Relaxed point defects in InCdAlSnN4 (I-4)

Each is one defect in a periodic cell, named by the atoms that it adds and removes. Nearby atoms may have rearranged, and its site needn't be the most stable one. Unless it was free, the lattice is the bulk crystal's, which may come from another functional.

One N vacancy (Al8Cd8In8N31Sn8, charge +3), relaxed in r2SCAN:
63
Lattice="-9.7322 0 0 0 -9.7322 0 -4.8661 -4.8661 9.5022" pbc="T T T"
In -0.001 -9.725 0
In -9.721 -4.875 0.004
In -4.849 -4.882 0.028
Al -7.329 -2.414 0.04
Al -2.424 -2.446 0.027
In -4.899 -9.663 0.055
N -8.314 -8.481 1.077
N -3.457 -8.455 1.078
N -6.281 -6.12 1.08
N -1.417 -6.104 1.073
N -8.334 -3.613 1.085
N -3.446 -3.621 1.089
N -6.282 -1.24 1.096
N -1.411 -1.247 1.086
Sn -2.475 -9.743 2.336
Cd -9.733 -7.299 2.337
Sn -7.283 -4.844 2.344
Cd -9.757 -2.477 2.349
Sn -7.316 -9.722 2.368
Cd -4.842 -7.272 2.356
Sn -2.427 -4.875 2.379
Cd -4.865 -2.437 2.37
N -10.924 -8.723 3.638
N -8.525 -10.765 3.677
N -3.691 -10.738 3.666
N -6.065 -8.721 3.685
N -8.537 -5.899 3.651
N -3.668 -5.89 3.681
N -10.909 -3.87 3.688
N -6.04 -3.861 3.664
Al -9.975 -10.034 4.481
In -7.041 -7.084 4.559
In -2.457 -7.338 4.735
Al -9.696 -4.873 4.744
Al -4.827 -4.84 4.745
In -2.472 -2.464 4.725
Al -4.864 -9.739 4.768
In -7.282 -2.466 4.759
N -10.769 -10.925 5.847
N -5.892 -10.925 5.832
N -3.861 -8.547 5.837
N -10.695 -6.133 5.798
N -8.713 -3.694 5.831
N -3.836 -3.675 5.842
N -5.835 -5.992 5.878
Sn -9.727 -12.184 7.115
Sn -4.854 -12.174 7.141
Cd -12.191 -9.737 7.12
Sn -4.842 -7.289 7.136
Cd -12.185 -4.853 7.128
Cd -7.286 -4.832 7.137
Cd -7.164 -9.832 7.248
Sn -9.886 -7.106 7.356
N -10.989 -13.181 8.397
N -6.112 -13.174 8.427
N -13.344 -11.141 8.417
N -8.491 -11.137 8.394
N -6.127 -8.297 8.4
N -13.333 -6.274 8.422
N -11.012 -8.348 8.461
N -8.455 -6.24 8.462
Al -12.168 -12.161 9.496
Al -7.287 -12.156 9.499

One N vacancy (Al8Cd8In8N31Sn8, charge +1), loosely relaxed in r2SCAN:
63
Lattice="-9.7322 0 0 0 -9.7322 0 -4.8661 -4.8661 9.5022" pbc="T T T"
In -4.861 -4.856 0.01
Al -2.428 -2.423 0.016
N -8.313 -8.475 1.079
N -3.481 -8.459 1.063
N -6.272 -6.119 1.081
N -1.418 -6.106 1.085
N -8.288 -3.624 1.07
N -3.442 -3.61 1.095
N -6.279 -1.242 1.091
N -1.408 -1.237 1.098
Sn -2.483 -9.725 2.341
Cd -9.729 -2.473 2.337
Sn -7.295 -9.716 2.365
Cd -9.729 -7.295 2.356
Cd -4.871 -7.289 2.395
Sn -7.284 -4.877 2.376
Sn -2.436 -4.869 2.383
Cd -4.872 -2.435 2.372
N -8.531 -10.751 3.67
N -3.698 -10.734 3.674
N -10.932 -8.721 3.651
N -6.083 -8.705 3.702
N -8.541 -5.904 3.682
N -3.671 -5.886 3.69
N -10.907 -3.856 3.68
N -6.046 -3.853 3.674
Al -9.923 -9.958 4.554
In -2.479 -2.465 4.74
Al -4.873 -9.722 4.77
In -12.159 -7.299 4.781
In -7.266 -7.255 4.788
Al -9.723 -4.88 4.763
Al -4.858 -4.861 4.759
In -7.284 -2.449 4.766
N -10.777 -10.934 5.842
N -3.853 -8.542 5.842
N -10.69 -6.103 5.848
N -8.715 -3.681 5.832
N -5.918 -10.883 5.854
N -5.866 -6.026 5.864
N -3.86 -3.682 5.859
Sn -9.722 -12.171 7.127
Sn -4.876 -12.15 7.139
Cd -12.167 -9.709 7.145
Cd -7.337 -9.645 7.096
Sn -9.587 -7.373 7.081
Sn -4.853 -7.291 7.143
Cd -12.136 -4.895 7.119
Cd -7.297 -4.851 7.147
N -10.983 -13.174 8.404
N -6.118 -13.167 8.431
N -13.342 -11.14 8.417
N -8.469 -11.104 8.378
N -10.93 -8.301 8.39
N -6.122 -8.306 8.421
N -13.337 -6.28 8.429
N -8.47 -6.27 8.438
In -14.594 -14.59 9.497
Al -12.159 -12.161 9.495
Al -7.301 -12.141 9.493
In -4.864 -9.732 9.496
Al -12.135 -7.294 9.488
In -9.747 -4.872 9.478

One N vacancy (Al8Cd8In8N31Sn8, charge +2, atomic moments summing to 0.6 μB), relaxed in r2SCAN:
63
Lattice="-9.7322 0 0 0 -9.7322 0 -4.8661 -4.8661 9.5022" pbc="T T T"
In -9.729 -9.724 0.004
In -4.893 -9.715 0.003
In -4.86 -4.865 0.015
Al -7.29 -2.419 0.006
Al -2.426 -2.434 0.026
N -8.313 -8.475 1.08
N -3.475 -8.461 1.066
N -6.275 -6.119 1.082
N -1.419 -6.105 1.077
N -8.306 -3.618 1.073
N -3.446 -3.618 1.093
N -6.281 -1.24 1.097
N -1.408 -1.243 1.096
Sn -2.482 -9.733 2.337
Cd -9.734 -7.296 2.345
Cd -9.737 -2.475 2.341
Sn -7.306 -9.719 2.366
Cd -4.861 -7.284 2.379
Sn -7.284 -4.862 2.362
Sn -2.431 -4.872 2.381
Cd -4.87 -2.437 2.37
N -10.933 -8.718 3.642
N -8.531 -10.755 3.674
N -3.699 -10.734 3.669
N -6.081 -8.709 3.7
N -8.547 -5.897 3.664
N -3.671 -5.889 3.684
N -10.911 -3.856 3.684
N -6.043 -3.857 3.669
Al -9.954 -9.992 4.518
In -7.173 -7.17 4.69
In -2.478 -2.461 4.733
Al -4.872 -9.729 4.771
In -2.443 -7.315 4.759
Al -9.713 -4.869 4.752
Al -4.845 -4.854 4.751
In -7.285 -2.457 4.759
N -10.778 -10.929 5.845
N -5.907 -10.907 5.843
N -3.857 -8.544 5.839
N -10.695 -6.111 5.825
N -8.714 -3.684 5.832
N -5.852 -6.008 5.876
N -3.848 -3.682 5.851
Sn -9.727 -12.176 7.121
Sn -4.863 -12.16 7.142
Cd -12.176 -9.716 7.139
Sn -4.845 -7.291 7.141
Cd -12.156 -4.881 7.129
Cd -7.293 -4.838 7.148
Cd -7.25 -9.737 7.175
Sn -9.684 -7.283 7.181
N -10.986 -13.18 8.4
N -6.111 -13.171 8.431
N -13.34 -11.141 8.418
N -8.481 -11.122 8.387
N -10.962 -8.314 8.417
N -6.121 -8.299 8.414
N -13.336 -6.274 8.426
N -8.458 -6.255 8.455
Al -12.161 -12.161 9.497
Al -7.295 -12.151 9.496
In -14.59 -9.737 9.501

One Cd vacancy (Al8Cd7In8N32Sn8, charge -1, atomic moments summing to 0.7 μB), loosely relaxed in r2SCAN:
63
Lattice="-9.7322 0 0 0 -9.7322 0 -4.8661 -4.8661 9.5022" pbc="T T T"
In -9.713 -9.659 0.049
Al -2.414 -7.291 0.007
In -9.743 -4.936 0.036
Al -7.306 -2.429 0
Al -2.421 -2.433 0.004
In -4.882 -0.007 0.007
N -8.284 -8.471 1.053
N -3.457 -8.484 1.066
N -6.266 -6.113 1.057
N -1.435 -6.117 1.054
N -8.326 -3.624 1.067
N -3.445 -3.604 1.096
N -6.289 -1.26 1.098
N -1.41 -1.232 1.072
Sn -7.338 -9.689 2.347
Sn -7.319 -4.895 2.331
Sn -2.397 -4.91 2.347
Sn -2.399 -9.692 2.357
Cd -4.863 -7.3 2.365
Cd -9.733 -2.429 2.36
Cd -4.865 -2.434 2.371
N -8.542 -10.75 3.662
N -3.674 -10.734 3.65
N -10.953 -8.763 3.737
N -6.05 -8.721 3.656
N -3.681 -5.879 3.659
N -8.503 -5.826 3.737
N -6.069 -3.872 3.654
N -10.925 -3.845 3.658
Al -9.72 -9.737 4.75
Al -4.857 -9.719 4.74
In -12.136 -7.286 4.714
In -7.321 -7.33 4.727
Al -4.872 -4.882 4.741
In -7.295 -2.426 4.738
In -2.436 -2.431 4.737
Al -9.759 -4.857 4.754
N -10.745 -10.926 5.826
N -5.872 -10.912 5.819
N -8.716 -8.557 5.848
N -3.846 -8.53 5.822
N -5.896 -6.064 5.82
N -10.755 -6.042 5.847
N -8.71 -3.681 5.817
N -3.862 -3.682 5.815
Sn -9.726 -12.169 7.121
Sn -4.863 -12.164 7.123
Cd -12.163 -9.722 7.109
Cd -7.28 -9.732 7.135
Sn -9.732 -7.298 7.13
Sn -4.867 -7.298 7.133
Cd -12.184 -4.862 7.135
Cd -7.298 -4.872 7.12
N -10.97 -13.183 8.403
N -6.124 -13.182 8.396
N -8.477 -11.155 8.404
N -13.327 -11.148 8.392
N -10.983 -8.314 8.42
N -6.103 -8.322 8.429
N -13.362 -6.273 8.428
N -8.48 -6.284 8.422
Al -12.167 -12.177 9.5
In -9.705 -9.725 9.497

One Al vacancy (Al7Cd8In8N32Sn8, charge -3), relaxed in r2SCAN:
63
Lattice="-9.7322 0 0 0 -9.7322 0 -4.8661 -4.8661 9.5022" pbc="T T T"
In -9.73 -9.734 0.037
Al -7.294 -7.311 0.009
Al -2.433 -2.424 0.01
N -3.471 -8.479 1.047
N -1.426 -6.108 1.048
N -8.306 -3.625 1.046
N -6.259 -1.254 1.039
N -8.292 -8.494 1.094
N -6.278 -6.107 1.073
N -3.453 -3.627 1.075
N -1.438 -1.24 1.096
Sn -7.295 -9.784 2.393
Sn -2.434 -9.686 2.397
Cd -9.725 -7.321 2.391
Cd -4.855 -7.3 2.363
Sn -2.44 -4.893 2.364
Sn -7.294 -4.846 2.362
Cd -9.737 -2.414 2.397
Cd -4.879 -2.433 2.36
N -8.442 -10.896 3.574
N -11.017 -8.568 3.575
N -8.541 -5.858 3.646
N -10.924 -3.879 3.646
N -3.705 -10.757 3.651
N -6.026 -8.713 3.65
N -3.703 -5.868 3.663
N -6.029 -3.869 3.66
In -12.16 -7.304 4.748
In -7.302 -7.302 4.746
Al -9.732 -4.869 4.747
Al -4.867 -4.868 4.748
In -7.304 -2.432 4.746
In -2.432 -2.436 4.748
Al -4.865 -9.735 4.751
N -5.86 -10.926 5.849
N -3.878 -8.54 5.849
N -10.756 -6.026 5.847
N -5.868 -6.031 5.834
N -8.712 -3.704 5.844
N -3.873 -3.701 5.834
N -10.904 -11.031 5.925
N -8.567 -8.428 5.928
Sn -9.782 -12.172 7.104
Sn -4.846 -12.171 7.134
Cd -12.144 -9.727 7.095
Cd -7.328 -9.741 7.09
Sn -9.684 -7.288 7.109
Sn -4.89 -7.293 7.133
Cd -12.167 -4.853 7.13
Cd -7.301 -4.878 7.13
N -6.108 -13.189 8.424
N -13.358 -11.159 8.45
N -8.49 -11.174 8.402
N -10.972 -8.296 8.402
N -6.109 -8.309 8.446
N -13.356 -6.279 8.422
N -10.989 -13.206 8.455
N -8.474 -6.257 8.46
Al -7.308 -12.173 9.49
In -9.73 -9.735 9.459
In -4.867 -9.732 9.5
Al -12.152 -7.297 9.487
In -9.731 -4.864 9.5

One Al vacancy (Al7Cd8In8N32Sn8, charge -2, atomic moments summing to 0.7 μB), loosely relaxed in r2SCAN:
63
Lattice="-9.7322 0 0 0 -9.7322 0 -4.8661 -4.8661 9.5022" pbc="T T T"
In -0.013 -9.728 0.026
Al -7.294 -7.291 0.002
Al -2.448 -2.429 0.009
N -3.485 -8.477 1.042
N -1.427 -6.102 1.049
N -8.315 -8.47 1.086
N -6.282 -6.098 1.078
N -8.312 -3.608 1.073
N -3.462 -3.629 1.08
N -6.272 -1.254 1.064
N -1.458 -1.225 1.088
Sn -7.237 -9.686 2.341
Cd -9.834 -2.47 2.335
Sn -2.456 -9.678 2.396
Cd -9.734 -7.3 2.406
Cd -4.844 -7.282 2.362
Sn -2.448 -4.899 2.367
Sn -7.296 -4.849 2.37
Cd -4.866 -2.437 2.369
N -8.309 -11.071 3.404
N -11.021 -8.57 3.56
N -3.712 -10.752 3.66
N -6.031 -8.697 3.67
N -3.707 -5.865 3.673
N -8.543 -5.85 3.655
N -10.935 -3.885 3.658
N -6.031 -3.865 3.667
In -2.431 -7.308 4.746
In -2.437 -12.164 4.753
Al -4.864 -9.732 4.762
In -7.297 -7.269 4.765
Al -9.738 -4.873 4.755
Al -4.86 -4.864 4.762
In -7.245 -2.503 4.839
N -10.758 -6.038 5.848
N -5.861 -6.019 5.848
N -3.873 -3.688 5.84
N -10.861 -11.028 5.893
N -5.866 -10.921 5.858
N -8.551 -8.453 5.907
N -3.88 -8.536 5.852
N -8.717 -3.709 5.859
Sn -9.785 -12.171 7.118
Sn -4.836 -12.162 7.149
Cd -12.115 -9.72 7.057
Cd -7.329 -9.739 7.119
Sn -9.686 -7.319 7.088
Sn -4.891 -7.295 7.141
Cd -12.17 -4.856 7.124
Cd -7.302 -4.892 7.155
N -6.111 -13.179 8.423
N -8.496 -11.172 8.409
N -13.342 -11.133 8.44
N -10.981 -8.293 8.403
N -13.36 -6.273 8.43
N -10.999 -13.208 8.46
N -6.109 -8.303 8.458
N -8.497 -6.275 8.453
Al -7.31 -12.168 9.495
In -9.736 -9.729 9.458
In -4.867 -9.732 9.497
Al -12.163 -7.291 9.489
In -9.729 -4.868 9.487

One Sn vacancy (Al8Cd8In8N32Sn7, charge -4), relaxed in r2SCAN:
63
Lattice="-9.7322 0 0 0 -9.7322 0 -4.8661 -4.8661 9.5022" pbc="T T T"
Al -7.323 -2.46 0.015
Al -2.406 -2.406 0.013
N -8.321 -8.465 1.086
N -3.471 -8.474 1.072
N -6.267 -6.118 1.071
N -1.414 -6.13 1.085
N -8.365 -3.624 1.128
N -3.407 -3.62 1.104
N -6.325 -1.242 1.102
N -1.371 -1.235 1.123
Cd -4.868 -2.433 2.329
Sn -7.294 -9.708 2.392
Sn -2.459 -9.727 2.354
Cd -9.733 -7.297 2.418
Cd -4.868 -7.296 2.366
Sn -7.275 -4.869 2.354
Sn -2.438 -4.89 2.395
Cd -9.737 -2.431 2.38
N -8.534 -10.793 3.628
N -10.921 -8.759 3.643
N -8.54 -5.839 3.645
N -10.926 -3.809 3.631
N -3.7 -10.754 3.663
N -6.038 -8.698 3.67
N -3.69 -5.905 3.674
N -6.031 -3.847 3.665
Al -9.704 -9.753 4.735
Al -9.752 -4.848 4.739
In -7.277 -12.144 4.758
Al -4.866 -9.714 4.752
In -12.041 -7.298 4.843
In -7.419 -7.304 4.842
Al -4.861 -4.886 4.754
In -2.452 -2.454 4.758
N -8.718 -8.617 5.723
N -10.767 -5.963 5.727
N -10.761 -10.949 5.81
N -5.875 -10.891 5.85
N -3.841 -8.544 5.823
N -5.89 -6.053 5.824
N -3.862 -3.699 5.85
N -8.702 -3.647 5.811
Sn -9.733 -12.166 7.132
Sn -4.869 -12.161 7.125
Cd -12.058 -9.634 7.14
Cd -7.411 -9.606 7.102
Sn -4.866 -7.3 7.121
Cd -12.069 -4.976 7.106
Cd -7.407 -4.964 7.138
N -10.98 -13.193 8.426
N -6.137 -13.166 8.402
N -13.329 -11.161 8.402
N -8.486 -11.134 8.424
N -6.082 -8.332 8.44
N -13.383 -6.268 8.441
N -11.082 -8.328 8.519
N -8.385 -6.27 8.518
In -9.738 -9.597 9.397
In -9.725 -4.996 9.396
In -4.888 -14.575 9.492
Al -12.146 -12.165 9.498
Al -7.318 -12.165 9.498
In -14.576 -9.752 9.495

One Sn vacancy (Al8Cd8In8N32Sn7, charge -3, atomic moments summing to 0.7 μB), loosely relaxed in r2SCAN:
63
Lattice="-9.7322 0 0 0 -9.7322 0 -4.8661 -4.8661 9.5022" pbc="T T T"
Al -7.318 -2.414 0.028
Al -2.412 -2.448 0.028
N -8.318 -8.46 1.08
N -3.471 -8.477 1.068
N -6.266 -6.112 1.063
N -1.416 -6.134 1.08
N -8.338 -3.63 1.088
N -3.411 -3.634 1.12
N -6.321 -1.227 1.117
N -1.393 -1.232 1.087
Cd -9.735 -2.433 2.348
Cd -4.867 -2.432 2.343
Sn -7.304 -9.695 2.407
Sn -2.456 -9.729 2.355
Cd -9.733 -7.298 2.415
Cd -4.869 -7.295 2.377
Sn -7.277 -4.869 2.358
Sn -2.429 -4.903 2.408
N -8.547 -10.798 3.619
N -10.92 -8.758 3.637
N -8.542 -5.842 3.639
N -10.914 -3.805 3.621
N -3.696 -10.753 3.662
N -6.036 -8.692 3.675
N -3.693 -5.908 3.678
N -6.034 -3.847 3.662
Al -9.706 -9.748 4.734
Al -9.752 -4.855 4.738
In -7.282 -12.145 4.754
Al -4.862 -9.714 4.754
In -12.042 -7.296 4.835
In -7.423 -7.306 4.838
Al -4.867 -4.886 4.756
In -2.448 -2.454 4.752
N -8.727 -8.609 5.736
N -10.762 -5.973 5.733
N -10.763 -10.941 5.81
N -5.876 -10.894 5.842
N -3.832 -8.545 5.833
N -5.902 -6.051 5.835
N -8.702 -3.657 5.812
N -3.861 -3.698 5.842
Sn -9.732 -12.166 7.117
Sn -4.869 -12.162 7.114
Cd -12.047 -9.632 7.127
Cd -7.404 -9.623 7.084
Sn -4.868 -7.299 7.119
Cd -12.073 -4.962 7.086
Cd -7.417 -4.965 7.131
N -10.991 -13.177 8.412
N -6.137 -13.188 8.389
N -8.474 -11.151 8.41
N -13.328 -11.137 8.388
N -6.097 -8.329 8.432
N -13.37 -6.27 8.432
N -11.047 -8.355 8.578
N -8.418 -6.241 8.581
In -9.691 -9.67 9.449
In -9.767 -4.924 9.448
In -4.873 -14.575 9.487
Al -12.154 -12.154 9.49
Al -7.31 -12.175 9.491
In -4.859 -9.752 9.489

One In vacancy (Al8Cd8In7N32Sn8, charge -3), loosely relaxed in r2SCAN:
63
Lattice="-9.7322 0 0 0 -9.7322 0 -4.8661 -4.8661 9.5022" pbc="T T T"
Al -7.274 -7.282 0.021
Al -2.456 -2.456 0.021
In -4.864 -0.002 0
N -3.469 -8.456 1.08
N -8.197 -8.363 1.145
N -6.248 -6.078 1.092
N -1.437 -6.096 1.079
N -3.489 -3.655 1.093
N -8.297 -3.638 1.079
N -1.544 -1.37 1.148
N -6.264 -1.277 1.079
Sn -7.339 -9.719 2.31
Sn -2.396 -9.746 2.314
Cd -9.736 -7.371 2.271
Cd -9.731 -2.362 2.269
Cd -4.886 -7.315 2.389
Sn -7.304 -4.879 2.386
Sn -2.431 -4.858 2.385
Cd -4.848 -2.417 2.392
N -8.538 -10.758 3.662
N -3.675 -10.722 3.67
N -10.924 -8.711 3.664
N -6.055 -8.744 3.667
N -8.565 -5.892 3.664
N -3.688 -5.879 3.675
N -6.046 -3.857 3.675
N -10.9 -3.844 3.663
Al -9.729 -9.735 4.725
Al -4.865 -9.733 4.746
In -7.296 -7.313 4.727
Al -9.732 -4.869 4.746
In -2.435 -2.423 4.729
In -7.287 -12.163 4.765
In -2.443 -7.304 4.762
Al -4.865 -4.869 4.77
N -10.743 -10.913 5.819
N -5.854 -10.925 5.821
N -8.721 -8.553 5.819
N -3.88 -8.539 5.821
N -5.89 -6.064 5.83
N -10.756 -6.036 5.829
N -8.711 -3.697 5.827
N -3.845 -3.671 5.828
Sn -9.719 -12.17 7.109
Cd -7.283 -9.756 7.097
Cd -12.182 -9.712 7.096
Sn -9.745 -7.298 7.109
Sn -4.88 -12.205 7.181
Sn -4.853 -7.263 7.183
Cd -12.237 -4.864 7.218
Cd -7.232 -4.871 7.212
N -6.246 -13.057 8.334
N -13.223 -6.409 8.341
N -10.961 -13.164 8.412
N -13.318 -11.132 8.411
N -8.519 -11.113 8.402
N -10.945 -8.356 8.402
N -6.145 -8.338 8.413
N -8.5 -6.305 8.412
Al -7.316 -12.145 9.473
In -9.732 -9.735 9.498
In -4.865 -9.736 9.491
Al -12.143 -7.325 9.472

One In vacancy (Al8Cd8In7N32Sn8, charge -2, atomic moments summing to 0.7 μB), loosely relaxed in r2SCAN:
63
Lattice="-9.7322 0 0 0 -9.7322 0 -4.8661 -4.8661 9.5022" pbc="T T T"
Al -7.274 -7.281 0.007
Al -7.266 -2.468 0.006
Al -2.459 -2.462 0.002
In -4.866 -0.001 -0.001
N -3.471 -8.46 1.082
N -8.203 -8.368 1.139
N -6.257 -6.081 1.084
N -1.436 -6.098 1.084
N -8.303 -3.636 1.089
N -3.481 -3.646 1.087
N -6.263 -1.27 1.087
N -1.54 -1.378 1.152
Sn -7.334 -9.721 2.322
Sn -2.398 -9.732 2.322
Cd -9.735 -7.366 2.282
Cd -9.728 -2.373 2.297
Cd -4.888 -7.309 2.386
Sn -7.305 -4.883 2.388
Sn -2.432 -4.857 2.384
Cd -4.847 -2.42 2.395
N -8.538 -10.755 3.664
N -3.667 -10.72 3.666
N -10.919 -8.711 3.664
N -6.054 -8.738 3.667
N -8.568 -5.897 3.663
N -3.686 -5.881 3.673
N -6.046 -3.857 3.673
N -10.904 -3.843 3.664
In -2.433 -12.155 4.734
Al -9.728 -9.735 4.73
Al -4.865 -9.732 4.746
In -7.299 -7.312 4.729
Al -9.734 -4.869 4.747
In -7.288 -12.164 4.759
In -2.439 -7.303 4.753
Al -4.864 -4.869 4.764
N -10.742 -10.914 5.821
N -5.855 -10.928 5.823
N -8.722 -8.55 5.822
N -3.87 -8.541 5.827
N -5.888 -6.06 5.829
N -10.763 -6.034 5.835
N -8.708 -3.697 5.828
N -3.846 -3.674 5.829
Sn -9.72 -12.171 7.108
Cd -7.286 -9.752 7.094
Cd -12.176 -9.723 7.099
Sn -9.742 -7.296 7.109
Sn -4.87 -12.196 7.17
Sn -4.871 -7.279 7.163
Cd -12.223 -4.854 7.196
Cd -7.244 -4.874 7.193
N -6.263 -13.048 8.325
N -13.2 -6.429 8.325
N -10.963 -13.167 8.41
N -13.326 -11.132 8.413
N -8.513 -11.114 8.401
N -10.959 -8.345 8.401
N -6.137 -8.339 8.413
N -8.499 -6.3 8.411
Al -7.327 -12.136 9.492
In -9.734 -9.733 9.499
In -4.865 -9.738 9.5

One interstitial N atom (Al8Cd8In8N33Sn8, charge +1, atomic moments summing to 1.4 μB), loosely relaxed in r2SCAN:
65
Lattice="-9.7322 0 0 0 -9.7322 0 -4.8661 -4.8661 9.5022" pbc="T T T"
In -9.736 -9.724 0.01
Al -2.435 -7.303 0.003
In -9.703 -4.89 0.02
In -4.87 -4.872 0
Al -7.316 -2.421 0.022
Al -2.438 -2.421 0.033
In -4.919 -9.639 0.071
N -8.32 -8.476 1.09
N -3.472 -8.437 1.093
N -6.29 -6.114 1.077
N -1.414 -6.122 1.076
N -8.305 -3.631 1.066
N -3.458 -3.629 1.084
N -6.294 -1.236 1.088
N -1.428 -1.233 1.086
Sn -2.509 -9.747 2.334
Cd -9.791 -2.523 2.288
Sn -7.331 -9.746 2.382
Cd -9.745 -7.318 2.388
Cd -4.869 -7.275 2.372
Sn -2.445 -4.895 2.369
Sn -7.292 -4.848 2.358
Cd -4.891 -2.446 2.356
N -8.576 -10.893 3.554
N -10.977 -8.762 3.609
N -3.72 -10.763 3.659
N -6.059 -8.726 3.665
N -8.542 -5.884 3.657
N -3.677 -5.901 3.685
N -10.929 -3.885 3.664
N -6.041 -3.871 3.673
Al -9.888 -9.978 4.506
In -7.098 -7.122 4.633
Al -9.729 -4.878 4.745
In -7.309 -2.464 4.742
In -2.47 -2.467 4.712
Al -4.884 -9.745 4.756
In -2.44 -7.344 4.752
Al -4.831 -4.849 4.757
N -8.729 -8.781 5.282
N -10.784 -10.961 5.801
N -5.907 -10.933 5.83
N -3.877 -8.557 5.841
N -10.753 -6.074 5.821
N -8.723 -3.705 5.837
N -3.844 -3.67 5.832
N -5.824 -5.989 5.888
N -8.33 -8.16 6.339
Sn -9.743 -12.179 7.108
Sn -4.862 -12.178 7.126
Cd -12.159 -9.734 7.099
Cd -12.192 -4.849 7.118
Sn -4.853 -7.297 7.156
Cd -7.301 -4.858 7.154
Cd -7.126 -9.839 7.324
Sn -9.834 -7.074 7.338
N -11.007 -13.164 8.402
N -6.115 -13.173 8.427
N -8.505 -11.162 8.414
N -13.343 -11.144 8.401
N -11.005 -8.321 8.436
N -13.337 -6.266 8.429
N -6.075 -8.285 8.491
N -8.489 -6.17 8.551
Al -12.179 -12.159 9.499

One interstitial N atom (Al8Cd8In8N33Sn8, charge +3), loosely relaxed in r2SCAN:
65
Lattice="-9.7322 0 0 0 -9.7322 0 -4.8661 -4.8661 9.5022" pbc="T T T"
N -6.352 -6.142 0.92
N -8.343 -8.48 1.047
N -3.442 -8.507 1.043
N -1.397 -6.128 1.076
N -8.32 -3.589 1.081
N -3.441 -3.584 1.051
N -6.295 -1.255 1.103
N -1.419 -1.239 1.056
Cd -5.043 -7.501 2.078
Sn -7.375 -4.975 2.226
Sn -7.325 -9.707 2.346
Sn -2.437 -9.741 2.347
Sn -2.266 -4.741 2.258
Cd -9.729 -2.391 2.337
Cd -4.811 -2.347 2.289
Cd -9.723 -7.313 2.369
N -4.648 -5.359 2.926
N -5.582 -4.546 3.415
N -8.604 -10.687 3.62
N -10.928 -8.714 3.629
N -6.063 -8.68 3.641
N -3.695 -10.751 3.659
N -8.509 -5.851 3.667
N -10.904 -3.806 3.681
N -3.661 -5.651 3.806
Al -9.761 -9.692 4.744
Al -4.873 -9.702 4.705
Al -9.721 -4.851 4.729
In -12.161 -12.123 4.766
In -12.101 -7.392 4.793
In -7.276 -7.275 4.763
In -7.519 -11.9 4.933
Al -4.798 -4.847 5.147
N -10.737 -10.896 5.834
N -5.905 -10.887 5.789
N -8.718 -8.525 5.804
N -3.866 -8.524 5.802
N -10.761 -6.042 5.781
N -8.717 -3.656 5.818
N -5.894 -6.058 5.934
N -3.822 -3.57 5.937
Cd -12.16 -9.718 7.126
Sn -9.732 -7.288 7.103
Cd -12.145 -4.892 7.134
Sn -9.772 -12.155 7.158
Sn -4.926 -12.097 7.158
Cd -7.337 -9.672 7.156
Sn -4.849 -7.327 7.172
Cd -7.334 -4.831 7.161
N -10.996 -13.217 8.403
N -6.136 -13.161 8.415
N -13.375 -11.108 8.384
N -8.485 -11.141 8.409
N -10.979 -8.296 8.402
N -6.116 -8.33 8.428
N -13.338 -6.281 8.424
N -8.485 -6.283 8.389
Al -12.228 -12.196 9.413
Al -7.31 -12.159 9.491
In -9.732 -9.719 9.474
In -4.856 -9.725 9.472
Al -12.152 -7.293 9.491
Al -7.29 -7.271 9.468
In -9.738 -4.905 9.454
In -4.884 -4.86 9.468

One interstitial N atom (Al8Cd8In8N33Sn8, charge -1), loosely relaxed in r2SCAN:
65
Lattice="-9.7322 0 0 0 -9.7322 0 -4.8661 -4.8661 9.5022" pbc="T T T"
In -0.013 -4.855 0.019
Al -2.43 -2.375 0.041
N -3.901 -3.367 0.709
N -1.347 -1.128 1.035
N -8.301 -8.46 1.084
N -3.442 -8.467 1.087
N -6.312 -6.159 1.112
N -1.385 -6.165 1.095
N -8.306 -3.613 1.093
N -6.307 -1.205 1.055
N -2.826 -3.329 1.721
Cd -9.789 -2.436 2.348
Sn -7.301 -9.717 2.37
Sn -2.407 -9.716 2.371
Cd -9.684 -7.327 2.41
Cd -4.838 -7.29 2.389
Sn -7.288 -4.868 2.387
Cd -4.942 -2.362 2.434
Sn -2.234 -5.005 2.571
N -8.54 -10.75 3.657
N -3.675 -10.688 3.678
N -10.89 -8.717 3.692
N -6.042 -8.711 3.665
N -3.636 -5.95 3.743
N -8.494 -5.912 3.699
N -6.028 -3.868 3.682
N -10.745 -3.898 3.799
In -2.415 -2.462 4.634
In -7.281 -12.15 4.748
Al -9.706 -9.743 4.763
Al -4.861 -9.705 4.756
In -12.117 -7.352 4.849
In -7.266 -7.321 4.786
Al -9.619 -4.909 4.84
Al -4.829 -4.877 4.757
N -10.74 -10.945 5.801
N -5.874 -10.892 5.827
N -5.846 -6.057 5.837
N -3.819 -3.668 5.811
N -8.695 -8.563 5.862
N -3.865 -8.551 5.869
N -10.68 -6.081 5.885
N -8.633 -3.676 5.859
Sn -9.722 -12.189 7.099
Sn -4.83 -12.135 7.097
Cd -12.158 -9.771 7.083
Cd -12.136 -4.868 7.097
Cd -7.21 -4.823 7.115
Cd -7.29 -9.739 7.173
Sn -9.668 -7.316 7.206
Sn -4.862 -7.296 7.161
N -10.983 -13.172 8.409
N -6.076 -13.126 8.398
N -8.484 -11.186 8.406
N -13.34 -11.132 8.427
N -11.045 -8.32 8.364
N -6.125 -8.293 8.448
N -13.331 -6.26 8.413
N -8.41 -6.167 8.374
In -9.834 -9.816 9.447
In -9.715 -14.584 9.494
In -14.556 -14.536 9.469
Al -12.167 -12.169 9.497
Al -7.288 -12.17 9.498
Al -12.159 -7.296 9.493
